Relaxed structures: Fm-3m ScS(100) on P-3m1 CaZn2As2(0001)

8 cells of ScS(100) on 7 of CaZn2As2(0001), with [01-1] along [1-100]; the film is strained by −1.7% and −2.7% in the plane and +0.8% along its normal. The learned potential PET-MAD placed the film on the substrate, for up to three pairs of terminations. DFT then relaxed up to 6 Å on each side of the interface, with the rest of the substrate held and the rest of the film rigid, and the same atoms of each slab alone.

The interface (56 As, 28 Ca, 40 S, 40 Sc and 56 Zn atoms), relaxed in r2SCAN+rVV10:
220
Lattice="0 7.1596 0 -14.4675 -3.5798 0 0 0 51.84" pbc="T T F"
Zn -12.401 -2.385 6.568
Zn -10.334 1.195 6.568
Zn -6.2 1.195 6.568
Zn -2.067 1.195 6.568
Zn -8.267 4.774 6.568
Zn -4.133 4.774 6.568
Zn 0 4.774 6.568
As -10.337 -1.192 6.942
As -6.203 -1.193 6.942
As -12.403 2.387 6.942
As -8.27 2.387 6.942
As -4.136 2.387 6.942
As -0.003 2.387 6.942
As -2.07 5.967 6.942
Ca -14.465 -3.575 8.881
Ca -12.398 0.005 8.881
Ca -8.265 0.005 8.881
Ca -4.131 0.005 8.881
Ca -10.332 3.585 8.881
Ca -6.198 3.585 8.881
Ca -2.064 3.585 8.881
As -12.401 -2.386 10.682
As -10.334 1.193 10.682
As -6.2 1.193 10.682
As -2.067 1.193 10.682
As -8.267 4.773 10.682
As -4.134 4.773 10.682
As 0 4.773 10.682
Zn -10.334 -1.193 11.449
Zn -6.2 -1.193 11.449
Zn -12.401 2.386 11.449
Zn -8.267 2.386 11.449
Zn -4.134 2.386 11.449
Zn 0 2.386 11.449
Zn -2.067 5.966 11.449
Zn -12.401 -2.386 13.264
Zn -10.334 1.193 13.264
Zn -6.2 1.193 13.264
Zn -2.067 1.193 13.264
Zn -8.267 4.773 13.264
Zn -4.134 4.773 13.264
Zn 0 4.773 13.264
As -10.334 -1.193 14.036
As -6.2 -1.193 14.036
As -12.401 2.386 14.036
As -8.267 2.386 14.036
As -4.134 2.386 14.036
As 0 2.386 14.036
As -2.067 5.966 14.036
Ca -12.401 0 15.838
Ca -8.267 0 15.838
Ca -4.134 0 15.838
Ca 0 0 15.838
Ca -10.334 3.58 15.838
Ca -6.2 3.58 15.838
Ca -2.067 3.58 15.838
As -12.401 -2.386 17.64
As -10.334 1.193 17.64
As -6.2 1.193 17.64
As -2.067 1.193 17.64
As -8.267 4.773 17.64
As -4.134 4.773 17.64
As 0 4.773 17.64
Zn -10.334 -1.193 18.412
Zn -6.2 -1.193 18.412
Zn -12.401 2.386 18.412
Zn -8.267 2.386 18.412
Zn -4.134 2.386 18.412
Zn 0 2.386 18.412
Zn -2.067 5.966 18.412
Zn -12.401 -2.386 20.227
Zn -10.334 1.193 20.227
Zn -6.2 1.193 20.227
Zn -2.067 1.193 20.227
Zn -8.267 4.773 20.227
Zn -4.134 4.773 20.227
Zn 0 4.773 20.227
As -10.334 -1.193 20.999
As -6.2 -1.193 20.999
As -12.401 2.386 20.999
As -8.267 2.386 20.999
As -4.134 2.386 20.999
As 0 2.386 20.999
As -2.067 5.966 20.999
Ca -12.401 0 22.801
Ca -8.267 0 22.801
Ca -4.134 0 22.801
Ca 0 0 22.801
Ca -10.334 3.58 22.801
Ca -6.2 3.58 22.801
Ca -2.067 3.58 22.801
As -12.401 -2.386 24.603
As -10.334 1.193 24.603
As -6.2 1.193 24.603
As -2.067 1.193 24.603
As -8.267 4.773 24.603
As -4.134 4.773 24.603
As 0 4.773 24.603
Zn -10.334 -1.193 25.375
Zn -6.2 -1.193 25.375
Zn -12.401 2.386 25.375
Zn -8.267 2.386 25.375
Zn -4.134 2.386 25.375
Zn 0 2.386 25.375
Zn -2.067 5.966 25.375
Zn -12.401 -2.386 27.19
Zn -10.334 1.193 27.19
Zn -6.2 1.193 27.19
Zn -2.067 1.193 27.19
Zn -8.267 4.773 27.19
Zn -4.134 4.773 27.19
Zn 0 4.773 27.19
As -10.333 -1.193 27.964
As -6.2 -1.195 27.968
As -12.4 2.384 27.953
As -8.265 2.385 27.962
As -4.134 2.385 27.968
As -0.001 2.387 27.964
As -2.069 5.964 27.961
Ca -12.4 0.008 29.742
Ca -8.26 0 29.746
Ca -14.458 3.572 29.736
Ca -10.344 3.572 29.737
Ca -2.074 3.58 29.747
Ca -4.124 -0.004 29.75
Ca -6.211 3.576 29.751
As -12.402 -2.392 31.644
As -10.295 1.223 31.575
As -0.032 4.803 31.571
As -6.117 1.216 31.668
As -2.003 1.195 31.675
As -8.335 4.776 31.674
As -4.217 4.797 31.662
Zn -6.282 -1.159 32.183
Zn -14.43 -1.139 32.179
Zn -10.377 -1.139 32.18
Zn -12.397 2.373 32.231
Zn -8.226 2.391 32.179
Zn -4.055 2.423 32.186
Zn -2.104 5.967 32.171
Sc -12.425 -2.621 34.551
S -14.211 -0.743 34.671
S -10.64 -0.741 34.671
S -7.021 -0.725 34.681
S -3.406 -0.725 34.708
Sc -1.586 1.014 34.651
S -14.26 2.857 34.725
S -10.591 2.856 34.727
S -6.972 2.854 34.709
S -3.358 2.854 34.681
Sc -8.795 4.591 34.653
Sc -12.43 1.12 34.84
Sc -8.835 1.086 34.819
Sc -5.21 1.059 34.772
Sc -5.169 4.636 34.781
Sc -1.549 4.664 34.832
S -12.422 -2.517 37.275
Sc -14.235 -0.731 37.316
Sc -10.617 -0.732 37.314
Sc -6.988 -0.731 37.301
Sc -3.367 -0.729 37.292
S -12.424 1.061 37.35
S -8.802 1.059 37.344
S -5.191 1.062 37.331
S -1.576 1.063 37.296
Sc -14.227 2.846 37.297
Sc -10.618 2.845 37.297
Sc -7.009 2.85 37.292
Sc -3.389 2.849 37.303
S -8.801 4.643 37.296
S -5.187 4.642 37.333
S -1.577 4.64 37.349
Sc -12.423 -2.513 39.929
S -14.232 -0.724 39.929
S -10.615 -0.724 39.929
S -6.998 -0.724 39.929
S -3.381 -0.724 39.929
Sc -12.423 1.066 39.929
Sc -8.806 1.066 39.929
Sc -5.189 1.066 39.929
Sc -1.572 1.066 39.929
S -14.232 2.856 39.929
S -10.615 2.856 39.929
S -6.998 2.856 39.929
S -3.381 2.856 39.929
Sc -8.806 4.646 39.929
Sc -5.189 4.646 39.929
Sc -1.572 4.646 39.929
S -12.424 -2.518 42.479
S -12.424 1.061 42.479
S -8.807 1.061 42.479
S -5.191 1.061 42.479
S -1.574 1.061 42.479
S -8.807 4.641 42.479
S -5.191 4.641 42.479
S -1.574 4.641 42.479
Sc -14.231 -0.728 42.586
Sc -10.614 -0.728 42.586
Sc -6.997 -0.728 42.586
Sc -3.381 -0.728 42.586
Sc -14.231 2.852 42.586
Sc -10.614 2.851 42.586
Sc -6.997 2.852 42.586
Sc -3.381 2.851 42.586
Sc -12.424 -2.519 44.946
Sc -12.424 1.061 44.946
Sc -8.807 1.061 44.946
Sc -5.19 1.061 44.946
Sc -1.573 1.061 44.946
Sc -8.807 4.64 44.946
Sc -5.19 4.64 44.946
Sc -1.573 4.64 44.946
S -14.233 -0.729 45.296
S -10.616 -0.729 45.296
S -6.999 -0.729 45.296
S -3.382 -0.729 45.296
S -14.233 2.851 45.296
S -10.616 2.851 45.296
S -6.999 2.851 45.296
S -3.382 2.851 45.296

The strained slab of Fm-3m ScS(100) alone (40 S and 40 Sc atoms), relaxed in r2SCAN+rVV10:
80
Lattice="0 7.1596 0 -14.4675 -3.5798 0 0 0 24" pbc="T T F"
S -14.231 -0.713 6.598
S -10.614 -0.713 6.598
S -6.997 -0.713 6.598
S -3.38 -0.713 6.598
S -14.231 2.867 6.598
S -10.614 2.867 6.598
S -6.997 2.867 6.598
S -3.38 2.867 6.598
Sc -12.422 -2.503 6.989
Sc -12.422 1.077 6.989
Sc -8.806 1.077 6.989
Sc -5.189 1.077 6.989
Sc -1.572 1.077 6.989
Sc -8.806 4.657 6.989
Sc -5.189 4.657 6.989
Sc -1.572 4.657 6.989
Sc -14.231 -0.712 9.309
Sc -10.614 -0.712 9.309
Sc -6.997 -0.712 9.309
Sc -3.38 -0.712 9.309
Sc -14.231 2.867 9.309
Sc -10.614 2.867 9.309
Sc -6.997 2.867 9.309
Sc -3.38 2.867 9.309
S -12.422 -2.502 9.453
S -12.422 1.078 9.453
S -8.805 1.078 9.453
S -5.188 1.078 9.453
S -1.572 1.078 9.453
S -8.805 4.657 9.453
S -5.188 4.657 9.453
S -1.572 4.657 9.453
Sc -12.422 -2.5 12.004
S -14.231 -0.71 12.004
S -10.614 -0.71 12.004
S -6.997 -0.71 12.004
S -3.38 -0.71 12.004
Sc -12.422 1.08 12.004
Sc -8.806 1.08 12.004
Sc -5.189 1.08 12.004
Sc -1.572 1.08 12.004
S -14.231 2.87 12.004
S -10.614 2.87 12.004
S -6.997 2.87 12.004
S -3.38 2.87 12.004
Sc -8.806 4.66 12.004
Sc -5.189 4.66 12.004
Sc -1.572 4.66 12.004
S -12.424 -2.505 14.554
S -12.424 1.075 14.554
S -8.807 1.075 14.554
S -5.19 1.075 14.554
S -1.573 1.075 14.554
S -8.807 4.655 14.554
S -5.19 4.655 14.554
S -1.573 4.655 14.554
Sc -14.23 -0.714 14.66
Sc -10.614 -0.714 14.66
Sc -6.997 -0.714 14.66
Sc -3.38 -0.714 14.66
Sc -14.23 2.865 14.66
Sc -10.614 2.865 14.66
Sc -6.997 2.865 14.66
Sc -3.38 2.865 14.66
Sc -12.423 -2.505 17.021
Sc -12.423 1.074 17.021
Sc -8.806 1.074 17.021
Sc -5.189 1.074 17.021
Sc -1.573 1.074 17.021
Sc -8.806 4.654 17.021
Sc -5.189 4.654 17.021
Sc -1.573 4.654 17.021
S -14.232 -0.715 17.37
S -10.615 -0.715 17.37
S -6.998 -0.715 17.37
S -3.381 -0.715 17.37
S -14.232 2.865 17.37
S -10.615 2.865 17.37
S -6.998 2.865 17.37
S -3.381 2.865 17.37
